Relaxed structures: Fm-3m NiSi2(111) on Pnnm CaCl2(010)

10 cells of NiSi2(111) on 5 of CaCl2(010), with [21-3] along [10-2]; the film is strained by +3.4% and −0.6% in the plane and −0.7% along its normal. The learned potential PET-MAD placed the film on the substrate, for up to three pairs of terminations. DFT then relaxed up to 6 Å on each side of the interface, with the rest of the substrate held and the rest of the film rigid, and the same atoms of each slab alone.

The interface (30 Ca, 60 Cl, 40 Ni and 80 Si atoms), relaxed in r2SCAN+rVV10:
210
Lattice="-8.2848 6.2035 0 -4.1424 -12.407 0 0 0 44.8" pbc="T T F"
Cl -8.28 -8.216 6.968
Cl -4.138 -8.216 6.968
Cl -8.28 -2.012 6.968
Cl -4.138 -2.012 6.968
Cl -8.28 4.191 6.968
Ca -6.211 -9.26 8.254
Ca -10.353 -3.056 8.254
Ca -6.211 -3.056 8.254
Ca -2.068 -3.056 8.254
Ca -6.211 3.147 8.254
Cl -4.138 -10.863 9.209
Cl -8.281 -4.66 9.209
Cl -4.138 -4.66 9.209
Cl -8.281 1.544 9.209
Cl -4.138 1.544 9.209
Cl -10.354 -7.701 10.457
Cl -6.212 -7.701 10.457
Cl -10.354 -1.497 10.457
Cl -6.212 -1.497 10.457
Cl -2.07 -1.497 10.457
Ca -8.285 -6.203 11.447
Ca -4.142 -6.203 11.447
Ca -8.285 0 11.447
Ca -4.142 0 11.447
Ca 0 0 11.447
Cl -10.356 -4.78 12.52
Cl -6.214 -4.78 12.52
Cl -2.071 -4.78 12.52
Cl -6.214 1.423 12.52
Cl -2.071 1.423 12.52
Cl -8.285 -7.882 13.595
Cl -4.142 -7.882 13.595
Cl -8.285 -1.679 13.595
Cl -4.142 -1.679 13.595
Cl -8.285 4.525 13.595
Ca -6.214 -9.305 14.675
Ca -10.356 -3.102 14.675
Ca -6.214 -3.102 14.675
Ca -2.071 -3.102 14.675
Ca -6.214 3.102 14.675
Cl -4.142 -10.728 15.756
Cl -8.285 -4.525 15.756
Cl -4.142 -4.525 15.756
Cl -8.285 1.679 15.756
Cl -4.142 1.679 15.756
Cl -10.356 -7.627 16.831
Cl -6.214 -7.627 16.831
Cl -10.356 -1.423 16.831
Cl -6.214 -1.423 16.831
Cl -2.071 -1.423 16.831
Ca -8.285 -6.204 17.911
Ca -4.142 -6.204 17.911
Ca -8.285 0 17.911
Ca -4.142 0 17.911
Ca 0 0 17.911
Cl -10.356 -4.78 18.992
Cl -6.214 -4.78 18.992
Cl -2.071 -4.78 18.992
Cl -6.214 1.423 18.992
Cl -2.071 1.423 18.992
Cl -8.285 -7.882 20.066
Cl -4.142 -7.882 20.066
Cl -8.285 -1.679 20.066
Cl -4.142 -1.679 20.066
Cl -8.285 4.525 20.066
Ca -6.217 -9.222 21.124
Ca -10.36 -3.104 21.145
Ca -6.196 -3.119 21.08
Ca -2.065 -3.07 21.093
Ca -6.266 2.955 21.304
Cl -8.444 1.423 21.921
Cl -4.011 1.52 21.912
Cl -4.102 -4.616 22.065
Cl -4.208 -10.702 22.191
Cl -8.257 -4.41 22.382
Cl -10.591 -7.369 23.161
Cl -6.077 -1.399 23.155
Cl -6.222 -7.311 23.328
Cl -2.21 -1.39 23.316
Cl -10.259 -1.429 23.364
Ca -3.954 -6.1 24.33
Ca -8.043 -0.057 24.289
Ca -4.221 0.221 24.29
Ca -8.506 -6.234 24.378
Ca -0.273 0.074 24.427
Cl -6.261 1.942 24.362
Cl -6.409 -10.311 24.941
Cl -10.638 -4.457 25.066
Cl -1.557 -4.442 25.069
Cl -4.868 -3.644 25.186
Si -8.284 -2.237 27.141
Si -6.575 -9.731 27.238
Si -3.701 -7.21 27.196
Si -7.43 -5.955 27.185
Si -1.621 -1.009 27.164
Si -5.38 0.239 27.178
Si -6.172 3.962 27.166
Si -11.124 -4.707 27.309
Si -4.563 -3.496 27.327
Si -9.173 1.512 27.263
Ni -5.931 -7.649 27.935
Ni -3.84 -1.409 27.945
Ni -7.624 -0.111 27.869
Ni -5.02 -11.345 27.967
Ni -9.652 -6.369 27.97
Ni -6.769 -3.862 28.015
Ni -10.473 -2.636 28.012
Ni -4.625 2.315 27.957
Ni -8.388 3.541 27.955
Ni -3.055 -5.131 28.052
Si -4.38 -9.213 28.622
Si -8.128 -7.972 28.629
Si -5.264 -5.553 28.609
Si -8.934 -4.262 28.619
Si -2.304 -3.011 28.614
Si -6.093 -1.74 28.587
Si -9.793 -0.56 28.626
Si -3.114 0.662 28.605
Si -6.819 1.941 28.589
Si -7.692 5.603 28.645
Si -5.043 -11.303 30.225
Si -5.91 -7.59 30.215
Si -9.621 -6.343 30.232
Si -3.825 -1.366 30.222
Si -7.566 -0.116 30.177
Si -4.641 2.349 30.217
Si -8.377 3.588 30.227
Si -3.001 -5.098 30.28
Si -6.735 -3.848 30.258
Si -10.453 -2.607 30.259
Ni -4.372 -9.208 30.995
Ni -8.101 -7.968 30.996
Ni -5.216 -5.497 30.983
Ni -8.933 -4.255 30.991
Ni -2.295 -3.002 30.989
Ni -6.036 -1.748 30.967
Ni -9.743 -0.524 30.998
Ni -3.104 0.717 30.974
Ni -6.839 1.952 30.973
Ni -7.673 5.668 31.002
Si -6.567 -9.599 31.732
Si -3.671 -7.119 31.731
Si -7.404 -5.882 31.74
Si -11.13 -4.641 31.734
Si -4.505 -3.392 31.718
Si -8.223 -2.154 31.73
Si -1.592 -0.921 31.736
Si -5.314 0.326 31.728
Si -9.042 1.568 31.728
Si -6.149 4.038 31.737
Si -4.344 -9.181 33.312
Si -8.072 -7.94 33.312
Si -5.173 -5.459 33.312
Si -8.901 -4.218 33.312
Si -2.273 -2.977 33.312
Si -6.001 -1.736 33.312
Si -9.729 -0.496 33.312
Si -3.102 0.745 33.312
Si -6.83 1.986 33.312
Si -7.658 5.708 33.312
Ni -6.545 -9.572 34.042
Ni -3.645 -7.091 34.042
Ni -7.373 -5.85 34.042
Ni -11.101 -4.61 34.042
Ni -4.473 -3.369 34.042
Ni -8.201 -2.128 34.042
Ni -1.574 -0.888 34.042
Ni -5.302 0.353 34.042
Ni -9.03 1.594 34.042
Ni -6.13 4.075 34.042
Si -5.021 -11.209 34.818
Si -5.85 -7.487 34.818
Si -9.578 -6.246 34.818
Si -2.95 -5.005 34.818
Si -6.678 -3.765 34.818
Si -10.406 -2.524 34.818
Si -3.779 -1.283 34.818
Si -7.507 -0.043 34.818
Si -4.607 2.439 34.818
Si -8.335 3.679 34.818
Si -6.547 -9.599 36.404
Si -3.647 -7.118 36.404
Si -7.375 -5.877 36.404
Si -11.104 -4.636 36.404
Si -4.476 -3.396 36.404
Si -8.204 -2.155 36.404
Si -1.576 -0.914 36.404
Si -5.304 0.326 36.404
Si -9.032 1.567 36.404
Si -6.133 4.048 36.404
Ni -5.019 -11.233 37.1
Ni -5.848 -7.511 37.1
Ni -9.576 -6.27 37.1
Ni -2.948 -5.029 37.1
Ni -6.676 -3.789 37.1
Ni -10.404 -2.548 37.1
Ni -3.776 -1.307 37.1
Ni -7.505 -0.067 37.1
Ni -4.605 2.415 37.1
Ni -8.333 3.656 37.1
Si -4.324 -9.147 37.845
Si -8.052 -7.907 37.845
Si -11.78 -6.666 37.845
Si -5.152 -5.425 37.845
Si -8.88 -4.185 37.845
Si -2.252 -2.944 37.845
Si -5.98 -1.703 37.845
Si -9.709 -0.463 37.845
Si -3.081 0.778 37.845
Si -6.809 2.019 37.845

The strained slab of Fm-3m NiSi2(111) alone (40 Ni and 80 Si atoms), relaxed in r2SCAN+rVV10:
120
Lattice="-8.2848 6.2035 0 -4.1424 -12.407 0 0 0 24" pbc="T T F"
Si -6.621 -9.704 6.711
Si -3.722 -7.222 6.711
Si -7.45 -5.981 6.711
Si -11.178 -4.741 6.711
Si -4.55 -3.5 6.711
Si -8.278 -2.259 6.711
Si -1.65 -1.019 6.711
Si -5.379 0.222 6.711
Si -9.107 1.463 6.711
Si -6.207 3.944 6.711
Ni -5.1 -11.343 7.418
Ni -5.929 -7.621 7.418
Ni -9.657 -6.381 7.418
Ni -3.029 -5.14 7.418
Ni -6.757 -3.899 7.418
Ni -10.485 -2.659 7.418
Ni -3.857 -1.418 7.418
Ni -7.586 -0.177 7.418
Ni -4.686 2.304 7.418
Ni -8.414 3.545 7.418
Si -4.403 -9.252 8.1
Si -8.131 -8.011 8.1
Si -5.231 -5.53 8.1
Si -8.959 -4.289 8.1
Si -2.331 -3.048 8.1
Si -6.06 -1.808 8.1
Si -9.788 -0.567 8.1
Si -3.16 0.674 8.1
Si -6.888 1.914 8.1
Si -7.716 5.636 8.1
Si -5.092 -11.334 9.694
Si -5.92 -7.612 9.694
Si -9.648 -6.372 9.694
Si -3.021 -5.131 9.694
Si -6.749 -3.89 9.694
Si -10.477 -2.649 9.694
Si -3.849 -1.409 9.694
Si -7.577 -0.168 9.694
Si -4.678 2.313 9.694
Si -8.406 3.554 9.694
Ni -4.391 -9.248 10.456
Ni -8.12 -8.007 10.456
Ni -5.22 -5.526 10.456
Ni -8.948 -4.285 10.456
Ni -2.32 -3.045 10.456
Ni -6.048 -1.804 10.456
Ni -9.776 -0.563 10.456
Ni -3.149 0.678 10.456
Ni -6.877 1.918 10.456
Ni -7.705 5.64 10.456
Si -6.591 -9.64 11.214
Si -3.692 -7.159 11.214
Si -7.42 -5.918 11.214
Si -11.148 -4.677 11.214
Si -4.52 -3.437 11.214
Si -8.248 -2.196 11.214
Si -1.621 -0.955 11.214
Si -5.349 0.285 11.214
Si -9.077 1.526 11.214
Si -6.177 4.007 11.214
Si -4.376 -9.235 12.789
Si -8.104 -7.994 12.789
Si -5.205 -5.513 12.789
Si -8.933 -4.272 12.789
Si -2.305 -3.031 12.789
Si -6.033 -1.79 12.789
Si -9.761 -0.55 12.789
Si -3.133 0.691 12.789
Si -6.862 1.932 12.789
Si -7.69 5.654 12.789
Ni -6.576 -9.626 13.52
Ni -3.677 -7.145 13.52
Ni -7.405 -5.904 13.52
Ni -11.133 -4.664 13.52
Ni -4.505 -3.423 13.52
Ni -8.233 -2.182 13.52
Ni -1.605 -0.942 13.52
Ni -5.334 0.299 13.52
Ni -9.062 1.54 13.52
Ni -6.162 4.021 13.52
Si -5.053 -11.263 14.295
Si -5.882 -7.541 14.295
Si -9.61 -6.3 14.295
Si -2.982 -5.059 14.295
Si -6.71 -3.819 14.295
Si -10.438 -2.578 14.295
Si -3.81 -1.337 14.295
Si -7.538 -0.097 14.295
Si -4.639 2.385 14.295
Si -8.367 3.625 14.295
Si -6.579 -9.653 15.881
Si -3.679 -7.172 15.881
Si -7.407 -5.931 15.881
Si -11.135 -4.69 15.881
Si -4.508 -3.45 15.881
Si -8.236 -2.209 15.881
Si -1.608 -0.968 15.881
Si -5.336 0.272 15.881
Si -9.064 1.513 15.881
Si -6.165 3.994 15.881
Ni -5.051 -11.287 16.578
Ni -5.88 -7.565 16.578
Ni -9.608 -6.324 16.578
Ni -2.98 -5.083 16.578
Ni -6.708 -3.843 16.578
Ni -10.436 -2.602 16.578
Ni -3.808 -1.361 16.578
Ni -7.537 -0.121 16.578
Ni -4.637 2.361 16.578
Ni -8.365 3.602 16.578
Si -4.355 -9.201 17.323
Si -8.084 -7.961 17.323
Si -5.184 -5.479 17.323
Si -8.912 -4.239 17.323
Si -2.284 -2.998 17.323
Si -6.012 -1.757 17.323
Si -9.741 -0.517 17.323
Si -3.113 0.724 17.323
Si -6.841 1.965 17.323
Si -7.669 5.687 17.323
